Relaxed structures from a DFT study of an O vacancy near the interface of nitrided SiO2 on the polar faces of 4H-SiC

They can include metastable forms and reference structures, such as a clean host or a free molecule. Learned potentials proposed many of the starting structures, and made any amorphous part.

A periodic cell (C166H6N26O123Si244, charge +2), relaxed in HSE06:
565
Lattice="10.6704 11.089 0 -11.524 11.089 0 -0.4669 -0.38 26.8402" pbc="T T T"
C -3.561 11.714 0.621
C 7.562 11.781 0.554
C 3.292 7.281 0.698
C 0.207 7.931 0.692
C -9.496 13.141 0.721
C 1.641 13.138 0.739
C -1.43 14.005 0.72
C 2.85 18.364 0.702
C -0.215 19.045 0.701
C -0.969 2.933 0.812
C -4.754 6.505 0.772
C 0.776 16.13 0.843
C -5.184 17.593 0.756
C 1.211 5.05 0.876
N -2.729 8.77 0.922
N 8.378 8.779 0.906
N -5.695 9.543 0.905
N 5.41 9.555 0.889
N -0.544 10.949 0.894
N 10.545 10.964 0.916
N -6.521 12.452 0.941
N -4.428 14.666 0.948
N -1.849 5.813 1.035
N -8.645 10.238 0.963
N 2.459 10.234 0.957
N 4.587 12.455 0.952
N 6.672 14.686 0.994
N -7.333 15.361 0.984
N 3.771 15.361 1.001
N -2.277 16.904 1.003
Si -6.078 7.825 1.312
Si 5.027 7.845 1.303
Si -1.046 9.258 1.326
Si 7.105 10.003 1.275
Si -1.769 12.172 1.303
Si 9.301 12.218 1.324
Si -1.48 20.38 1.325
Si 0.761 3.325 1.44
Si 2.94 5.51 1.438
Si -3.05 7.049 1.44
Si 1.996 8.533 1.35
Si -4.018 9.924 1.357
Si -6.969 10.741 1.399
Si 4.15 10.744 1.389
Si -9.95 11.408 1.378
Si 1.173 11.387 1.377
Si -4.884 12.986 1.399
Si 6.266 12.98 1.373
Si -7.779 13.672 1.382
Si 3.367 13.668 1.415
Si -2.771 15.236 1.429
Si -5.694 15.86 1.442
Si 2.532 16.591 1.448
Si -3.483 18.168 1.417
Si 1.568 19.635 1.362
Si -2.319 4.123 1.457
Si -0.16 6.236 1.488
Si 0.395 14.397 1.455
Si 5.426 15.854 1.46
Si -0.597 17.347 1.479
C -6.108 7.759 3.219
C 4.995 7.763 3.209
C 1.994 8.487 3.24
C -0.97 9.229 3.223
C -3.973 10.009 3.232
C 7.13 10.021 3.197
C -1.843 12.217 3.192
C 9.257 12.215 3.224
C 1.565 19.578 3.246
C -1.398 20.322 3.225
C 0.746 3.326 3.303
C -2.265 4.078 3.317
C 2.883 5.555 3.302
C -0.119 6.279 3.333
C -3.118 7.046 3.304
C -6.957 10.723 3.272
C 4.144 10.723 3.267
C -9.946 11.461 3.261
C 1.152 11.458 3.255
C -4.814 12.932 3.258
C 6.287 12.936 3.259
C -7.812 13.67 3.269
C 3.292 13.671 3.287
C 0.31 14.413 3.289
C -2.69 15.162 3.282
C -5.664 15.903 3.301
C 5.43 15.909 3.32
C 2.45 16.643 3.303
C -0.547 17.37 3.319
C -3.543 18.136 3.284
Si 0.298 1.598 3.898
Si 2.451 3.822 3.925
Si -0.549 4.552 3.938
Si -3.538 5.315 3.944
Si 4.583 6.055 3.913
Si 1.592 6.777 3.923
Si -1.406 7.525 3.926
Si -4.403 8.272 3.898
Si 6.699 8.292 3.872
Si -7.39 8.995 3.888
Si 3.712 8.995 3.879
Si 0.727 9.725 3.888
Si -2.255 10.472 3.862
Si 8.837 10.483 3.861
Si -5.257 11.217 3.909
Si 5.853 11.221 3.896
Si 2.865 11.946 3.911
Si -8.242 11.952 3.911
Si -0.126 12.676 3.891
Si -3.117 13.434 3.895
Si 7.983 13.433 3.907
Si -6.106 14.174 3.914
Si 5.01 14.17 3.922
Si 2.035 14.911 3.929
Si -0.984 15.65 3.926
Si -3.969 16.412 3.925
Si 4.157 17.139 3.925
Si 1.163 17.871 3.923
Si -1.837 18.626 3.917
Si 0.294 20.824 3.89
C 0.3 1.601 5.785
C 2.448 3.828 5.802
C -0.548 4.563 5.811
C -3.541 5.317 5.816
C 4.582 6.056 5.794
C 1.589 6.784 5.805
C -1.41 7.532 5.803
C -4.405 8.273 5.789
C 6.696 8.276 5.773
C -7.387 8.997 5.785
C 3.711 8.996 5.779
C 0.727 9.729 5.777
C -2.26 10.476 5.756
C 8.836 10.474 5.76
C -5.25 11.221 5.794
C 5.849 11.22 5.789
C -8.235 11.957 5.796
C 2.862 11.954 5.794
C -0.129 12.69 5.771
C -3.111 13.433 5.778
C 7.986 13.433 5.793
C -6.092 14.176 5.792
C 5.007 14.176 5.8
C 2.016 14.916 5.799
C -0.977 15.651 5.795
C -3.965 16.405 5.798
C 4.151 17.144 5.803
C 1.159 17.873 5.803
C -1.836 18.62 5.795
C 0.3 20.82 5.78
Si 0.736 3.329 6.417
Si -2.263 4.077 6.417
Si 2.877 5.557 6.422
Si -0.126 6.297 6.42
Si -3.117 7.041 6.434
Si -6.106 7.776 6.433
Si 4.995 7.777 6.423
Si 2.01 8.505 6.43
Si -0.978 9.251 6.42
Si -3.969 9.992 6.417
Si 7.129 9.993 6.413
Si -6.96 10.723 6.426
Si 4.143 10.721 6.421
Si -9.944 11.454 6.408
Si 1.155 11.451 6.403
Si -1.835 12.193 6.398
Si 9.263 12.192 6.402
Si -4.818 12.944 6.423
Si 6.282 12.941 6.427
Si -7.798 13.684 6.42
Si 3.302 13.681 6.418
Si 0.306 14.418 6.411
Si -2.692 15.167 6.408
Si -5.672 15.907 6.426
Si 5.426 15.906 6.435
Si 2.447 16.647 6.424
Si -0.556 17.389 6.415
Si -3.546 18.134 6.421
Si 1.579 19.597 6.433
Si -1.407 20.343 6.418
C -1.407 1.1 8.276
C 0.738 3.333 8.293
C -2.269 4.086 8.283
C -5.25 4.818 8.315
C 2.88 5.56 8.295
C -0.132 6.306 8.29
C -3.116 7.041 8.318
C -6.106 7.773 8.316
C 4.992 7.774 8.309
C -9.092 8.507 8.324
C 2.006 8.508 8.322
C -0.978 9.258 8.306
C -3.97 9.991 8.303
C 7.127 9.991 8.302
C -6.958 10.723 8.315
C 4.139 10.723 8.311
C -9.939 11.45 8.282
C 1.156 11.451 8.276
C -1.835 12.19 8.269
C -4.817 12.949 8.305
C 6.28 12.948 8.309
C -7.789 13.69 8.292
C 3.306 13.69 8.29
C 0.308 14.422 8.284
C -2.697 15.175 8.273
C -5.675 15.908 8.308
C 2.451 16.647 8.295
C -0.561 17.394 8.284
C -3.543 18.13 8.309
C -1.405 20.346 8.306
Si -1.003 2.834 8.868
Si -3.965 3.589 8.94
Si 1.165 5.094 8.893
Si -1.827 5.801 8.938
Si -2.684 8.769 8.944
Si 5.42 9.492 8.948
Si -11.64 10.981 8.938
Si -0.543 10.981 8.935
Si -3.538 11.716 8.935
Si 7.56 11.715 8.937
Si -6.527 12.453 8.942
Si 4.571 12.452 8.941
Si -9.488 13.164 8.891
Si 1.608 13.164 8.886
Si -1.432 13.924 8.862
Si -4.393 14.68 8.936
Si 0.737 16.182 8.889
Si -2.256 16.892 8.931
Si -5.252 17.634 8.945
Si -3.112 19.859 8.941
Si -4.825 6.543 8.951
Si -7.81 7.276 8.962
Si 3.288 7.277 8.96
Si 0.293 8.018 8.955
Si -5.677 9.492 8.952
Si -8.668 10.232 8.96
Si 2.43 10.232 8.956
Si -7.379 15.414 8.951
Si 3.718 15.413 8.952
Si -0.135 19.108 8.954
C -1.011 2.834 10.713
C -9.476 13.156 10.747
C 1.619 13.156 10.741
C -1.439 13.924 10.706
C 0.739 16.197 10.745
C -3.958 3.597 10.829
C 1.167 5.109 10.75
C -1.824 5.801 10.834
C -4.822 6.544 10.841
C -2.683 8.78 10.832
C -5.683 9.483 10.847
C 5.413 9.483 10.844
C -11.631 10.992 10.839
C -0.536 10.992 10.834
C -3.536 11.723 10.827
C 7.562 11.722 10.829
C -6.531 12.455 10.832
C 4.565 12.455 10.83
C -4.385 14.687 10.825
C -2.251 16.891 10.828
C -5.249 17.635 10.837
C -3.109 19.869 10.831
C -7.818 7.269 10.863
C 3.279 7.271 10.863
C 0.279 8.018 10.858
C -8.673 10.228 10.867
C 2.422 10.229 10.862
C -7.376 15.419 10.856
C 3.72 15.417 10.855
C -0.147 19.106 10.858
Si 0.733 3.335 11.143
Si 0.306 14.424 11.138
Si -1.387 1.144 11.435
Si -2.23 4.064 11.437
Si -3.106 7.048 11.437
Si -1.815 12.234 11.43
Si -4.824 12.964 11.438
Si 6.272 12.962 11.438
Si -2.657 15.155 11.431
Si -3.533 18.138 11.433
Si -5.232 4.821 11.481
Si 2.844 5.542 11.493
Si -0.121 6.277 11.492
Si -6.112 7.751 11.495
Si 4.985 7.753 11.494
Si -9.113 8.495 11.489
Si 1.983 8.497 11.487
Si -0.98 9.281 11.473
Si -3.978 10.001 11.454
Si 7.119 10 11.453
Si -6.956 10.727 11.464
Si 4.139 10.726 11.459
Si -9.933 11.485 11.505
Si 1.161 11.485 11.499
Si -7.819 13.691 11.463
Si 3.277 13.69 11.459
Si -5.658 15.913 11.478
Si 2.417 16.629 11.491
Si -0.546 17.365 11.486
Si -1.406 20.371 11.476
C 0.735 3.332 12.865
C 0.307 14.421 12.86
C -1.37 1.175 13.33
C -2.193 4.054 13.349
C -3.098 7.063 13.299
C -3.987 10.014 13.339
C 7.107 10.013 13.336
C 4.134 10.715 13.345
C -1.797 12.264 13.324
C -4.84 12.979 13.306
C 6.255 12.976 13.305
C -2.619 15.144 13.342
C -3.523 18.151 13.295
C -5.192 4.833 13.393
C 2.823 5.506 13.429
C -0.129 6.257 13.445
C -6.13 7.723 13.414
C 4.966 7.725 13.415
C -9.13 8.487 13.372
C 1.963 8.49 13.371
C -0.988 9.317 13.379
C -6.957 10.715 13.353
C -7.835 13.707 13.37
C 3.259 13.704 13.364
C -5.617 15.926 13.39
C 2.396 16.593 13.426
C -0.553 17.343 13.437
C -1.412 20.407 13.384
C -9.93 11.51 13.491
C 1.161 11.51 13.482
Si 0.358 1.844 13.888
Si -2.692 2.363 13.914
Si 2.209 3.739 13.882
Si -0.373 4.385 13.893
Si -3.431 5.335 13.918
Si -7.414 8.985 13.928
Si 3.68 8.989 13.927
Si -2.293 10.56 13.936
Si 8.799 10.56 13.942
Si -5.265 11.256 13.945
Si 5.824 11.255 13.941
Si -0.07 12.933 13.883
Si -3.115 13.454 13.908
Si 1.782 14.827 13.878
Si -0.8 15.474 13.886
Si -3.857 16.424 13.916
Si -1.843 18.674 13.948
Si -1.421 7.591 13.958
Si -4.398 8.267 13.966
Si 6.7 8.268 13.965
Si -8.186 11.983 14.003
Si 2.903 11.981 13.994
Si -6.101 14.224 13.988
Si 4.992 14.218 13.988
Si -6.547 5.963 14.052
Si 4.551 5.966 14.054
Si 1.566 6.74 14.083
Si -10.378 9.748 14.068
Si 0.71 9.751 14.064
Si 1.141 17.826 14.084
C 0.733 3.301 15.177
C 0.303 14.392 15.172
H -4.386 8.265 15.446
H 6.718 8.261 15.445
O -3.129 5.459 15.529
O 3.474 8.96 15.548
O -3.122 13.297 15.547
O -3.555 16.541 15.528
O -2.715 2.205 15.551
O -7.612 8.946 15.55
O -2.532 10.75 15.573
O 8.538 10.753 15.573
O -7.871 12.067 15.624
O 3.201 12.061 15.616
O 4.552 5.681 15.695
N -1.598 7.795 15.673
N -5.207 11.516 15.69
N 5.863 11.511 15.683
O 4.117 16.766 15.691
N -2.003 18.863 15.66
N 0.716 9.449 15.813
N -6.143 14.207 15.752
N 4.935 14.196 15.75
N 0.313 20.525 15.816
N 1.632 6.82 15.862
N 1.207 17.894 15.866
Si -3.582 11.865 16.174
Si 7.485 11.863 16.178
H 0.715 3.274 16.265
Si -8.963 8.448 16.296
Si 2.115 8.467 16.281
Si -6.457 12.568 16.283
Si 4.612 12.558 16.284
H 0.285 14.365 16.26
Si -2.095 6.325 16.42
Si -2.53 17.415 16.421
O -0.721 5.457 16.683
Si -0.633 8.799 16.709
Si -6.508 15.596 16.737
Si 4.573 15.586 16.73
O -1.162 16.546 16.719
Si -1.041 19.867 16.688
Si 0.613 6.28 17.173
Si 0.188 17.361 17.181
O -4.989 5.182 17.71
O 0.019 7.699 17.721
O -5.412 16.292 17.728
O -3.311 17.884 17.726
O -0.377 18.794 17.726
O -2.853 6.747 17.752
O -8.487 8.456 17.823
O 2.552 8.488 17.814
O -3.547 11.997 17.757
O 7.481 12 17.755
O -7.596 15.021 17.842
O 3.477 15.023 17.831
O -1.781 20.771 17.808
O -1.317 9.71 17.872
O -6.611 12.614 17.9
O 4.429 12.601 17.898
Si -4.213 6.349 18.504
Si -4.665 17.497 18.499
O 1.159 5.685 18.605
O -5.1 7.701 18.648
O 5.932 7.729 18.646
O 0.74 16.761 18.611
Si -7.534 13.668 18.741
Si 3.535 13.678 18.744
O 0.326 0.603 18.795
O -0.233 11.791 18.918
O -9.008 13.061 18.965
O 2.046 13.095 18.989
O -5.122 10.407 19.217
Si -3.924 11.504 19.229
Si -1.516 21.553 19.188
Si 2.428 8.899 19.35
O 6.031 10.383 19.3
Si -1.143 10.489 19.271
Si 7.201 11.509 19.254
Si -8.568 8.853 19.369
O -8.957 10.417 19.439
O 1.979 10.449 19.411
Si -9.783 11.803 19.572
Si 1.234 11.869 19.61
Si -5.507 8.884 19.668
Si 5.508 8.889 19.695
O -2.611 10.8 19.829
O 8.587 10.887 19.759
O -3.67 5.829 19.93
O -4.087 17.035 19.934
Si 0.677 6.402 20.017
O -7.078 8.753 19.998
O 3.92 8.85 19.954
Si 0.292 17.484 20.026
O -0.958 6.237 20.114
O 1.408 7.87 20.091
O -4.119 12.838 20.124
O 6.99 12.85 20.128
O -1.348 17.367 20.137
O 1.068 18.925 20.107
O -6.917 13.846 20.22
O 4.177 13.884 20.205
O -0.831 20.88 20.535
Si -2.297 5.547 20.738
O -0.469 9.872 20.657
O -2.631 15.052 20.723
Si -2.713 16.687 20.707
O -2.171 3.924 20.872
O -4.646 8.617 21.015
O 6.176 8.488 21.103
O -10.129 11.928 21.166
O 0.947 12.002 21.22
Si -3.633 13.9 21.246
Si -3.185 2.739 21.327
O 1.185 5.685 21.388
O 0.798 16.744 21.395
Si -6.407 13.731 21.733
Si 4.7 13.737 21.717
Si -10.941 10.661 21.802
O -5.005 14.539 21.836
Si 0.145 10.75 21.889
O 6.112 14.513 21.869
O 7.569 10.451 22.125
O -2.529 6.188 22.2
O -6.026 12.219 22.231
O 5.008 12.21 22.178
O -2.934 17.193 22.222
O -2.48 1.864 22.498
Si 6.577 9.234 22.454
Si -4.467 9.259 22.457
O -3.574 10.605 22.496
O -2.866 13.137 22.472
O -0.614 0.065 22.74
O -7.543 14.214 22.75
O 3.568 14.282 22.723
O -9.94 9.862 22.804
O 1.167 9.947 22.855
O -1.039 11.278 22.871
Si 1.287 5.788 22.989
O -5.911 9.713 23.033
Si 8.506 11.44 22.977
Si 0.924 16.886 22.989
Si -2.56 11.689 23.073
O 5.306 9.834 23.24
O -3.757 8.223 23.427
O 7.313 8.169 23.374
Si -6.346 11.202 23.422
O 2.001 17.996 23.447
O 1.839 4.381 23.533
Si -3.35 6.663 23.475
O 2.334 6.926 23.455
Si 4.852 11.347 23.532
Si -3.793 17.724 23.457
O 1.418 15.478 23.603
O -4.69 5.782 23.676
O -0.096 6.111 23.75
O -7.891 11.268 23.746
O -5.09 16.788 23.699
O -0.46 17.299 23.722
O 3.282 11.308 23.835
Si 3.18 3.669 24.031
Si 2.815 14.799 24.033
Si -9.146 10.331 24.132
Si 2.038 10.357 24.157
O 8.163 11.105 24.543
O 4.588 7.311 24.674
O -2.865 11.774 24.742
O 4.215 4.672 24.771
Si 5.3 5.865 24.828
O -2.443 6.602 24.79
O -6.486 7.378 24.771
Si -8.09 7.538 24.809
Si 2.993 7.523 24.79
O -5.486 11.556 24.829
O 5.692 11.955 24.799
O 3.802 15.834 24.775
O -2.858 17.732 24.767
Si -5.772 5.919 24.852
O -8.565 9.059 24.919
O 2.571 9.059 24.921
Si -1.365 17.3 25.045
Si -0.977 6.057 25.101
O -10.033 11.232 25.124
O -8.872 13.622 25.058
O 2.388 13.64 25.091
O -0.048 2.195 25.225
O 1.131 11.249 25.162
O -0.233 13.425 25.193
O -2.829 2.357 25.367
O -1.559 15.677 25.404
O -1.163 4.484 25.48
Si 7.164 11.949 25.513
Si 1.421 1.664 25.682
Si -4.144 11.508 25.654
Si 1.193 12.755 25.712
Si -1.374 2.918 25.835
Si -1.308 14.254 25.984
O 2.55 6.718 26.134
O -0.295 7.138 26.141
O 2.103 17.805 26.136
O -0.694 18.297 26.134
O -4.953 5.883 26.235
O -5.407 16.958 26.217
H 0.778 4.678 26.626
H 0.452 15.857 26.602
